Relaxed structures: I4/mmm TiAl3(112) on Cmcm CaPtO3(110)

3 cells of TiAl3(112) on 2 of CaPtO3(110), with [1-10] along [1-10]; the film is strained by −3.0% and −4.2% in the plane and +0.6% along its normal. The learned potential PET-MAD placed the film on the substrate, for up to three pairs of terminations. DFT then relaxed up to 6 Å on each side of the interface, with the rest of the substrate held and the rest of the film rigid, and the same atoms of each slab alone.

The interface (54 Al, 32 Ca, 96 O, 32 Pt and 18 Ti atoms), relaxed in r2SCAN+rVV10:
232
Lattice="5.169 0 0 0 14.7138 0 0 0 50.4" pbc="T T F"
O 3.294 3.848 7.003
O 3.296 7.208 7.002
O 3.294 11.205 7.003
O 3.296 14.565 7.002
Ca 4.43 1.849 7.425
Ca 4.43 9.206 7.425
O 1.185 5.524 7.719
O 1.185 12.881 7.719
Pt 1.821 3.723 8.18
Pt 1.823 7.325 8.178
Pt 1.821 11.08 8.18
Pt 1.823 14.682 8.178
Ca 4.245 5.526 8.448
Ca 4.245 12.883 8.448
O 2.482 1.846 8.476
O 2.482 9.203 8.476
O 5.115 0.323 9.221
O 5.117 3.361 9.22
O 5.115 7.68 9.221
O 5.117 10.718 9.22
O 2.249 3.977 10.102
O 2.246 7.058 10.1
O 2.249 11.333 10.102
O 2.246 14.415 10.1
Ca 3.471 1.84 10.463
Ca 3.471 9.197 10.463
O 4.982 5.518 10.774
O 4.982 12.875 10.774
Pt 0.562 3.679 11.137
Pt 0.561 7.355 11.136
Pt 0.562 11.036 11.137
Pt 0.561 14.712 11.136
O 1.331 1.838 11.412
O 1.331 9.195 11.412
Ca 2.967 5.518 11.833
Ca 2.967 12.875 11.833
O 4.042 0.347 12.252
O 4.042 3.331 12.252
O 4.042 7.704 12.252
O 4.042 10.688 12.252
O 1.294 4.026 13.024
O 1.294 7.009 13.024
O 1.294 11.383 13.024
O 1.294 14.366 13.024
Ca 2.44 1.839 13.39
Ca 2.44 9.196 13.39
O 3.996 5.518 13.886
O 3.996 12.875 13.886
Pt 4.775 0 14.135
Pt 4.775 3.679 14.135
Pt 4.775 7.357 14.135
Pt 4.775 11.035 14.135
O 0.385 1.839 14.383
O 0.385 9.196 14.383
Ca 1.94 5.518 14.88
Ca 1.94 12.875 14.88
O 3.087 0.347 15.245
O 3.087 3.331 15.245
O 3.087 7.704 15.245
O 3.087 10.688 15.245
O 0.339 4.026 16.018
O 0.339 7.009 16.018
O 0.339 11.383 16.018
O 0.339 14.366 16.018
Ca 1.485 1.839 16.384
Ca 1.485 9.196 16.384
O 3.041 5.518 16.88
O 3.041 12.875 16.88
Pt 3.82 0 17.128
Pt 3.82 3.679 17.128
Pt 3.82 7.357 17.128
Pt 3.82 11.035 17.128
O 4.599 1.839 17.377
O 4.599 9.196 17.377
Ca 0.986 5.518 17.873
Ca 0.986 12.875 17.873
O 2.132 0.347 18.239
O 2.132 3.331 18.239
O 2.132 7.704 18.239
O 2.132 10.688 18.239
O 4.553 4.026 19.011
O 4.553 7.009 19.011
O 4.553 11.383 19.011
O 4.553 14.366 19.011
Ca 0.53 1.839 19.377
Ca 0.53 9.196 19.377
O 2.086 5.518 19.873
O 2.086 12.875 19.873
Pt 2.865 0 20.122
Pt 2.865 3.679 20.122
Pt 2.865 7.357 20.122
Pt 2.865 11.035 20.122
O 3.644 1.839 20.37
O 3.644 9.196 20.37
Ca 0.03 5.518 20.866
Ca 0.03 12.875 20.866
O 1.177 0.347 21.232
O 1.177 3.331 21.232
O 1.177 7.704 21.232
O 1.177 10.688 21.232
O 3.598 4.026 22.005
O 3.598 7.009 22.005
O 3.598 11.383 22.005
O 3.598 14.366 22.005
Ca 4.744 1.839 22.37
Ca 4.744 9.196 22.37
O 1.131 5.518 22.866
O 1.131 12.875 22.866
Pt 1.91 0 23.115
Pt 1.91 3.679 23.115
Pt 1.91 7.357 23.115
Pt 1.91 11.035 23.115
O 2.689 1.839 23.364
O 2.689 9.196 23.364
Ca 4.245 5.518 23.86
Ca 4.245 12.875 23.86
O 0.222 0.347 24.226
O 0.222 3.331 24.226
O 0.222 7.704 24.226
O 0.222 10.688 24.226
O 2.641 4.021 24.99
O 2.673 7.005 24.965
O 2.66 11.372 24.975
O 2.62 14.357 24.996
Ca 3.761 1.834 25.347
Ca 3.841 9.191 25.342
O 0.26 5.516 25.808
O 0.235 12.844 25.843
Pt 0.943 3.654 26.099
Pt 0.998 7.362 26.117
Pt 1.002 11 26.14
Pt 0.914 14.711 26.113
O 1.682 1.821 26.37
O 1.777 9.179 26.352
Ca 3.446 5.572 26.731
Ca 3.407 12.828 26.757
O 4.349 0.355 27.114
O 4.389 3.302 27.121
O 4.51 7.704 27.189
O 4.569 10.662 27.318
O 1.943 11.311 27.84
O 1.873 7.024 27.874
O 1.681 3.893 27.998
O 1.587 14.429 28.038
Ca 2.841 1.808 28.285
Ca 2.947 9.139 28.256
O 4.55 5.419 28.888
O 4.314 12.914 28.94
Pt 0.108 3.591 29.248
Ca 2.314 5.502 29.319
Pt 0.002 14.703 29.296
Ca 2.121 12.731 29.364
Pt 0.056 7.15 29.628
Pt 4.925 11.12 29.597
O 0.91 1.776 29.802
O 0.583 9.191 30.155
O 3.608 3.276 30.444
O 3.187 8.384 30.643
O 3.506 0.328 30.65
O 2.271 10.998 30.959
Al 1.953 9.289 31.447
Al 0.957 1.892 31.662
Al 3.576 1.924 31.753
Ti 4.757 4.304 31.796
Al 3.435 6.818 31.786
Ti 4.663 9.097 31.809
Al 0.828 6.698 31.936
Al 0.907 11.729 31.905
Al 3.615 11.653 31.936
Ti 4.862 14.105 31.87
Al 2.238 14.309 31.946
Al 2.166 4.439 31.981
Al 0.939 0.491 34.15
Ti 2.248 2.892 34.062
Al 4.826 2.903 34.09
Ti 2.131 7.843 34.053
Al 4.718 7.824 34.145
Al 0.873 10.26 34.099
Al 3.445 10.259 34.137
Ti 2.219 12.741 34.13
Al 3.536 0.47 34.151
Al 0.885 5.362 34.188
Al 3.482 5.375 34.159
Al 4.807 12.746 34.2
Al 2.194 1.526 36.429
Ti 4.782 1.525 36.431
Al 0.903 3.978 36.433
Al 3.494 3.977 36.432
Al 2.194 6.431 36.429
Ti 4.782 6.43 36.431
Al 0.903 8.883 36.433
Al 3.494 8.882 36.432
Al 2.194 11.335 36.429
Ti 4.782 11.334 36.431
Al 0.903 13.788 36.433
Al 3.494 13.786 36.432
Ti 2.197 0.128 38.726
Al 4.779 0.129 38.724
Al 0.91 2.58 38.727
Al 3.488 2.581 38.728
Ti 2.197 5.032 38.726
Al 4.779 5.033 38.724
Al 0.91 7.484 38.727
Al 3.488 7.486 38.728
Ti 2.197 9.937 38.726
Al 4.779 9.938 38.724
Al 0.91 12.389 38.727
Al 3.488 12.39 38.728
Al 0.901 1.181 41.03
Al 3.494 1.181 41.032
Ti 4.784 3.625 41.039
Al 2.198 3.66 40.994
Al 0.901 6.086 41.03
Al 3.494 6.085 41.032
Ti 4.784 8.53 41.039
Al 2.198 8.565 40.994
Al 0.901 10.99 41.03
Al 3.494 10.99 41.032
Ti 4.784 13.434 41.039
Al 2.198 13.469 40.994
Ti 2.198 2.262 43.259
Al 0.93 4.661 43.341
Al 3.465 4.658 43.344
Ti 2.198 7.167 43.259
Al 0.93 9.566 43.341
Al 3.465 9.563 43.344
Ti 2.198 12.071 43.259
Al 0.93 14.47 43.341
Al 3.465 14.467 43.344
Al 4.784 2.123 43.384
Al 4.784 7.028 43.384
Al 4.784 11.933 43.384

The strained slab of I4/mmm TiAl3(112) alone (54 Al and 18 Ti atoms), relaxed in r2SCAN+rVV10:
72
Lattice="5.169 0 0 0 14.7138 0 0 0 25.6" pbc="T T F"
Al 2.335 4.219 6.894
Al 2.335 9.124 6.894
Al 2.335 14.028 6.894
Al 1.015 1.706 7.03
Al 3.654 1.706 7.031
Al 1.015 6.61 7.03
Al 3.654 6.61 7.031
Al 1.015 11.515 7.03
Al 3.654 11.515 7.031
Ti 4.919 4.122 7.121
Ti 4.919 9.027 7.121
Ti 4.919 13.931 7.121
Al 1.046 0.3 9.334
Al 3.623 0.301 9.334
Ti 2.335 2.76 9.319
Al 1.046 5.205 9.334
Al 3.623 5.205 9.334
Ti 2.335 7.665 9.319
Al 1.046 10.11 9.334
Al 3.623 10.11 9.334
Ti 2.335 12.57 9.319
Al 4.919 2.735 9.371
Al 4.919 7.639 9.371
Al 4.919 12.544 9.371
Al 2.332 1.373 11.653
Ti 4.919 1.372 11.654
Al 1.041 3.825 11.656
Al 3.632 3.824 11.655
Al 2.332 6.278 11.653
Ti 4.919 6.277 11.654
Al 1.041 8.73 11.656
Al 3.632 8.729 11.655
Al 2.332 11.182 11.653
Ti 4.919 11.181 11.654
Al 1.041 13.634 11.656
Al 3.632 13.633 11.655
Ti 2.334 4.879 13.949
Al 4.916 4.88 13.948
Ti 2.334 9.784 13.949
Al 4.916 9.785 13.948
Ti 2.334 14.688 13.949
Al 4.916 14.689 13.948
Al 1.047 2.426 13.951
Al 3.625 2.428 13.951
Al 1.047 7.331 13.951
Al 3.625 7.332 13.951
Al 1.047 12.236 13.951
Al 3.625 12.237 13.951
Al 2.335 3.507 16.217
Al 2.335 8.412 16.217
Al 2.335 13.316 16.217
Al 1.039 1.028 16.253
Al 3.632 1.027 16.255
Ti 4.921 3.472 16.262
Al 1.039 5.932 16.253
Al 3.632 5.932 16.255
Ti 4.921 8.376 16.262
Al 1.039 10.837 16.253
Al 3.632 10.837 16.255
Ti 4.921 13.281 16.262
Ti 2.335 2.109 18.482
Ti 2.335 7.014 18.482
Ti 2.335 11.918 18.482
Al 4.921 1.97 18.607
Al 1.067 4.508 18.564
Al 3.603 4.505 18.567
Al 4.921 6.875 18.607
Al 1.067 9.412 18.564
Al 3.603 9.409 18.567
Al 4.921 11.779 18.607
Al 1.067 14.317 18.564
Al 3.603 14.314 18.567

The interface (54 Al, 32 Ca, 96 O, 32 Pt and 18 Ti atoms), relaxed in r2SCAN+rVV10:
232
Lattice="5.169 0 0 0 14.7138 0 0 0 50.4" pbc="T T F"
O 0.733 0.929 6.651
O 0.733 8.286 6.651
O 3.147 4.321 7.208
O 3.147 11.678 7.208
Ca 4.322 2.398 7.321
Ca 4.322 9.755 7.321
O 0.853 5.71 7.906
O 0.853 13.067 7.906
Pt 1.425 0.264 8.271
Pt 1.645 3.95 8.336
Pt 1.425 7.621 8.271
Pt 1.645 11.307 8.336
O 2.377 2.01 8.445
O 2.377 9.367 8.445
Ca 4.006 5.598 8.927
Ca 4.006 12.955 8.927
O 5.011 3.416 9.399
O 5.011 10.773 9.399
O 5.018 0.347 9.477
O 5.018 7.704 9.477
O 2.223 3.99 10.24
O 2.263 7.033 10.171
O 2.223 11.347 10.24
O 2.263 14.39 10.171
Ca 3.392 1.832 10.509
Ca 3.392 9.189 10.509
O 4.973 5.515 11.037
O 4.973 12.872 11.037
Pt 0.545 3.674 11.309
Pt 0.584 7.351 11.319
Pt 0.545 11.031 11.309
Pt 0.584 14.708 11.319
O 1.341 1.837 11.545
O 1.341 9.194 11.545
Ca 2.92 5.553 12.018
Ca 2.92 12.91 12.018
O 4.042 0.347 12.412
O 4.042 3.331 12.412
O 4.042 7.704 12.412
O 4.042 10.688 12.412
O 1.294 4.026 13.184
O 1.294 7.009 13.184
O 1.294 11.383 13.184
O 1.294 14.366 13.184
Ca 2.44 1.839 13.55
Ca 2.44 9.196 13.55
O 3.996 5.518 14.046
O 3.996 12.875 14.046
Pt 4.775 0 14.294
Pt 4.775 3.679 14.294
Pt 4.775 7.357 14.294
Pt 4.775 11.035 14.294
O 0.385 1.839 14.543
O 0.385 9.196 14.543
Ca 1.94 5.518 15.039
Ca 1.94 12.875 15.039
O 3.087 0.347 15.405
O 3.087 3.331 15.405
O 3.087 7.704 15.405
O 3.087 10.688 15.405
O 0.339 4.026 16.177
O 0.339 7.009 16.177
O 0.339 11.383 16.177
O 0.339 14.366 16.177
Ca 1.485 1.839 16.543
Ca 1.485 9.196 16.543
O 3.041 5.518 17.039
O 3.041 12.875 17.039
Pt 3.82 0 17.288
Pt 3.82 3.679 17.288
Pt 3.82 7.357 17.288
Pt 3.82 11.035 17.288
O 4.599 1.839 17.536
O 4.599 9.196 17.536
Ca 0.986 5.518 18.033
Ca 0.986 12.875 18.033
O 2.132 0.347 18.398
O 2.132 3.331 18.398
O 2.132 7.704 18.398
O 2.132 10.688 18.398
O 4.553 4.026 19.171
O 4.553 7.009 19.171
O 4.553 11.383 19.171
O 4.553 14.366 19.171
Ca 0.53 1.839 19.537
Ca 0.53 9.196 19.537
O 2.086 5.518 20.033
O 2.086 12.875 20.033
Pt 2.865 0 20.281
Pt 2.865 3.679 20.281
Pt 2.865 7.357 20.281
Pt 2.865 11.035 20.281
O 3.644 1.839 20.53
O 3.644 9.196 20.53
Ca 0.03 5.518 21.026
Ca 0.03 12.875 21.026
O 1.177 0.347 21.392
O 1.177 3.331 21.392
O 1.177 7.704 21.392
O 1.177 10.688 21.392
O 3.598 4.026 22.164
O 3.598 7.009 22.164
O 3.598 11.383 22.164
O 3.598 14.366 22.164
Ca 4.744 1.839 22.53
Ca 4.744 9.196 22.53
O 1.131 5.518 23.026
O 1.131 12.875 23.026
Pt 1.91 0 23.275
Pt 1.91 3.679 23.275
Pt 1.91 7.357 23.275
Pt 1.91 11.035 23.275
O 2.689 1.839 23.523
O 2.689 9.196 23.523
Ca 4.245 5.518 24.02
Ca 4.245 12.875 24.02
O 0.222 0.347 24.385
O 0.222 3.331 24.385
O 0.222 7.704 24.385
O 0.222 10.688 24.385
O 2.649 4.017 25.144
O 2.657 7.003 25.137
O 2.626 11.382 25.147
O 2.652 14.367 25.138
Ca 3.828 1.868 25.511
Ca 3.785 9.171 25.523
O 0.246 5.503 26.04
O 0.208 12.879 25.997
Pt 0.977 3.648 26.301
Pt 0.996 7.352 26.258
Pt 0.926 11.026 26.264
Pt 0.99 14.711 26.272
O 1.754 1.819 26.485
O 1.713 9.203 26.51
Ca 3.334 12.838 26.886
Ca 3.396 5.43 26.984
O 4.449 7.685 27.339
O 4.393 10.646 27.309
O 4.487 0.358 27.408
O 4.512 3.334 27.472
O 1.888 3.938 28.027
O 1.939 7.003 27.983
O 1.911 14.372 28.032
O 1.644 11.345 28.16
Ca 2.807 1.871 28.433
Ca 2.689 9.226 28.508
O 4.418 12.861 28.923
Pt 4.98 0.005 29.333
Pt 4.884 7.389 29.258
Pt 0.022 11.087 29.411
Ca 1.743 5.461 29.468
Ca 2.278 12.939 29.622
O 3.978 5.58 29.672
O 0.633 9.149 29.793
Pt 4.762 3.735 29.919
O 0.224 1.811 30.313
O 3.389 10.781 30.328
O 2.807 2.029 30.881
O 0.573 6.865 31.064
O 0.592 14.379 31.195
Al 0.254 8.584 31.585
Al 1.492 1.194 31.681
Ti 4.1 5.898 31.762
Ti 4.147 0.933 31.883
Al 2.84 3.506 32.012
Al 1.455 10.78 32.04
Ti 4.009 10.868 32.065
Al 0.24 3.605 32.296
Al 0.182 13.088 32.35
Al 1.539 5.957 32.373
Al 2.888 8.4 32.39
Al 2.87 13.338 32.514
Ti 1.492 2.397 34.361
Al 4.077 2.396 34.373
Al 4.211 7.28 34.419
Al 0.263 9.696 34.38
Al 2.857 4.837 34.494
Al 0.284 4.88 34.54
Al 2.821 9.777 34.549
Ti 1.527 12.216 34.474
Al 0.206 14.658 34.498
Al 2.78 0.004 34.573
Ti 1.62 7.336 34.593
Al 4.106 12.158 34.587
Al 0.257 1.35 36.803
Al 2.848 1.351 36.802
Al 1.548 3.802 36.8
Ti 4.135 3.803 36.801
Al 0.257 6.254 36.803
Al 2.848 6.255 36.802
Al 1.548 8.706 36.8
Ti 4.135 8.707 36.801
Al 0.257 11.159 36.803
Al 2.848 11.16 36.802
Al 1.548 13.611 36.8
Ti 4.135 13.612 36.801
Ti 1.55 0.296 39.096
Al 4.132 0.295 39.095
Al 0.263 2.748 39.097
Al 2.841 2.747 39.098
Ti 1.55 5.2 39.096
Al 4.132 5.199 39.095
Al 0.263 7.653 39.097
Al 2.841 7.652 39.098
Ti 1.55 10.105 39.096
Al 4.132 10.104 39.095
Al 0.263 12.558 39.097
Al 2.841 12.556 39.098
Al 1.551 1.668 41.364
Ti 4.137 1.703 41.409
Al 0.255 4.147 41.4
Al 2.848 4.147 41.402
Al 1.551 6.573 41.364
Ti 4.137 6.608 41.409
Al 0.255 9.052 41.4
Al 2.848 9.052 41.402
Al 1.551 11.477 41.364
Ti 4.137 11.512 41.409
Al 0.255 13.956 41.4
Al 2.848 13.957 41.402
Ti 1.551 3.066 43.629
Ti 1.551 7.971 43.629
Ti 1.551 12.875 43.629
Al 0.283 0.667 43.711
Al 2.818 0.67 43.714
Al 0.283 5.572 43.711
Al 2.818 5.575 43.714
Al 0.283 10.476 43.711
Al 2.818 10.479 43.714
Al 4.137 3.205 43.754
Al 4.137 8.109 43.754
Al 4.137 13.014 43.754
